Relaxed structures: Fm-3m Pt(111) on Fm-3m YN(100)

9 cells of Pt(111) on 5 of YN(100), with [1-21] along [001]; the film is strained by +1.4% and −2.4% in the plane and +0.9% along its normal. The learned potential PET-MAD placed the film on the substrate, for up to three pairs of terminations. DFT then relaxed up to 6 Å on each side of the interface, with the rest of the substrate held and the rest of the film rigid, and the same atoms of each slab alone.

The interface (N50Pt54Y50), relaxed in r2SCAN+rVV10:
154
Lattice="3.4554 3.4554 0 -10.3662 6.9108 0 0 0 50.4" pbc="T T F"
Y -1.728 1.726 7.235
Y -5.183 5.181 7.235
Y -1.728 5.181 7.235
Y -8.639 8.636 7.235
Y -5.183 8.636 7.235
N -3.46 3.452 7.272
N -0.005 3.452 7.272
N 3.451 3.452 7.272
N -6.915 6.907 7.272
N -3.46 6.908 7.272
N -1.733 1.727 9.599
N 1.723 1.727 9.599
Y -3.452 3.456 9.617
Y 0.003 3.456 9.617
N -5.188 5.182 9.599
N -1.733 5.182 9.599
Y -10.363 6.911 9.617
Y -6.907 6.911 9.617
Y -3.452 6.911 9.617
N -5.188 8.638 9.599
N 0 0 12.07
Y -1.728 1.728 12.07
Y 1.728 1.728 12.07
N -3.455 3.455 12.07
N 0 3.455 12.07
Y -5.183 5.183 12.07
Y -1.728 5.183 12.07
N -6.911 6.911 12.07
N -3.455 6.911 12.07
Y -5.183 8.639 12.07
Y 0 0 14.513
N -1.728 1.728 14.513
N 1.728 1.728 14.513
Y -3.455 3.455 14.513
Y 0 3.455 14.513
N -5.183 5.183 14.513
N -1.728 5.183 14.513
Y -6.911 6.911 14.513
Y -3.455 6.911 14.513
N -5.183 8.639 14.513
N 0 0 16.956
Y -1.728 1.728 16.956
Y 1.728 1.728 16.956
N -3.455 3.455 16.956
N 0 3.455 16.956
Y -5.183 5.183 16.956
Y -1.728 5.183 16.956
N -6.911 6.911 16.956
N -3.455 6.911 16.956
Y -5.183 8.639 16.956
Y 0 0 19.4
N -1.728 1.728 19.4
N 1.728 1.728 19.4
Y -3.455 3.455 19.4
Y 0 3.455 19.4
N -5.183 5.183 19.4
N -1.728 5.183 19.4
Y -6.911 6.911 19.4
Y -3.455 6.911 19.4
N -5.183 8.639 19.4
N 0 0 21.843
Y -1.728 1.728 21.843
Y 1.728 1.728 21.843
N -3.455 3.455 21.843
N 0 3.455 21.843
Y -5.183 5.183 21.843
Y -1.728 5.183 21.843
N -6.911 6.911 21.843
N -3.455 6.911 21.843
Y -5.183 8.639 21.843
Y 0 0 24.286
N -1.728 1.728 24.286
N 1.728 1.728 24.286
Y -3.455 3.455 24.286
Y 0 3.455 24.286
N -5.183 5.183 24.286
N -1.728 5.183 24.286
Y -6.911 6.911 24.286
Y -3.455 6.911 24.286
N -5.183 8.639 24.286
N 0 0.002 26.707
Y -1.726 1.727 26.716
Y 1.727 1.729 26.682
N -0.006 3.463 26.699
Y -5.184 5.186 26.745
Y -1.726 5.183 26.746
N -6.904 6.905 26.697
Y -5.184 8.641 26.714
N -3.465 3.467 26.754
N -3.445 6.902 26.754
N 1.731 1.729 28.957
N -1.733 1.722 29.064
Y 0.051 3.411 29.103
N -1.683 5.136 29.138
N -5.233 5.23 29.138
Y -6.955 6.962 29.098
N -5.192 8.634 29.059
Y 0.001 0 29.172
Y -3.438 3.444 29.193
Y -3.469 6.93 29.193
Pt -1.817 1.952 31.223
Pt -4.968 8.56 31.218
Pt -1.21 4.754 31.294
Pt -5.629 5.703 31.295
Pt 0.795 2.695 31.775
Pt -7.686 7.727 31.759
Pt -3.824 3.811 31.945
Pt -3.112 6.549 31.949
Pt 3.446 3.456 31.969
Pt -1.054 2.882 33.728
Pt -7.483 5.86 33.71
Pt -0.187 5.478 33.867
Pt -4.887 6.729 33.873
Pt 1.095 1.098 34.139
Pt 1.8 3.739 34.067
Pt -5.454 4.116 34.119
Pt -2.799 4.913 34.119
Pt -6.632 8.706 34.06
Pt -2.497 3.219 36.217
Pt 0.148 4.012 36.211
Pt -6.356 7.061 36.212
Pt -3.685 7.878 36.217
Pt -0.557 1.385 36.287
Pt -4.385 5.228 36.33
Pt -1.689 5.98 36.329
Pt -8.986 6.346 36.282
Pt 2.161 2.163 36.355
Pt -2.115 1.732 38.541
Pt 0.573 2.499 38.541
Pt 3.26 3.267 38.541
Pt -4.034 3.651 38.541
Pt -1.347 4.419 38.541
Pt -5.954 5.571 38.541
Pt -3.266 6.339 38.541
Pt -7.874 7.491 38.541
Pt -5.186 8.258 38.541
Pt 0.955 0.959 40.809
Pt -0.965 2.879 40.809
Pt 1.723 3.647 40.809
Pt -5.572 4.031 40.809
Pt -2.884 4.798 40.809
Pt -0.197 5.566 40.809
Pt -7.491 5.95 40.809
Pt -4.804 6.718 40.809
Pt -6.724 8.638 40.809
Pt -0.579 1.344 43.116
Pt 2.108 2.112 43.116
Pt -2.499 3.264 43.116
Pt 0.188 4.032 43.116
Pt -4.419 5.184 43.116
Pt -1.731 5.951 43.116
Pt -9.026 6.335 43.116
Pt -6.338 7.103 43.116
Pt -3.651 7.871 43.116

The strained slab of Fm-3m Pt(111) alone (Pt54), relaxed in r2SCAN+rVV10:
54
Lattice="3.4554 3.4554 0 -10.3662 6.9108 0 0 0 25.6" pbc="T T F"
Pt -2.037 1.801 7.134
Pt 0.651 2.569 7.132
Pt 3.339 3.337 7.131
Pt -3.956 3.721 7.131
Pt -1.269 4.489 7.133
Pt -5.876 5.641 7.133
Pt -3.188 6.409 7.131
Pt -7.795 7.561 7.132
Pt -5.108 8.328 7.134
Pt -0.912 2.921 9.425
Pt 1.774 3.687 9.424
Pt -5.522 4.07 9.424
Pt -2.835 4.838 9.424
Pt -0.145 5.608 9.425
Pt -7.439 5.993 9.425
Pt -4.752 6.76 9.425
Pt -9.362 7.909 9.424
Pt -6.673 8.678 9.424
Pt -0.551 1.363 11.681
Pt -2.47 3.283 11.681
Pt 0.217 4.051 11.682
Pt -4.39 5.202 11.681
Pt -1.703 5.97 11.681
Pt -8.997 6.354 11.681
Pt -6.309 7.122 11.682
Pt -3.622 7.89 11.681
Pt -8.23 9.041 11.68
Pt -2.108 1.737 13.932
Pt 0.58 2.505 13.932
Pt 3.267 3.273 13.932
Pt -4.027 3.657 13.932
Pt -1.34 4.424 13.932
Pt -5.947 5.576 13.932
Pt -3.26 6.344 13.932
Pt -7.867 7.496 13.932
Pt -5.179 8.264 13.932
Pt 0.962 0.964 16.199
Pt -0.958 2.884 16.199
Pt 1.73 3.652 16.199
Pt -5.565 4.036 16.199
Pt -2.877 4.804 16.199
Pt -0.19 5.572 16.199
Pt -7.485 5.955 16.199
Pt -4.797 6.723 16.199
Pt -6.717 8.643 16.199
Pt -0.573 1.349 18.507
Pt 2.115 2.117 18.507
Pt -2.492 3.269 18.507
Pt 0.195 4.037 18.507
Pt -4.412 5.189 18.507
Pt -1.724 5.957 18.507
Pt -9.019 6.34 18.507
Pt -6.331 7.108 18.507
Pt -3.644 7.876 18.507
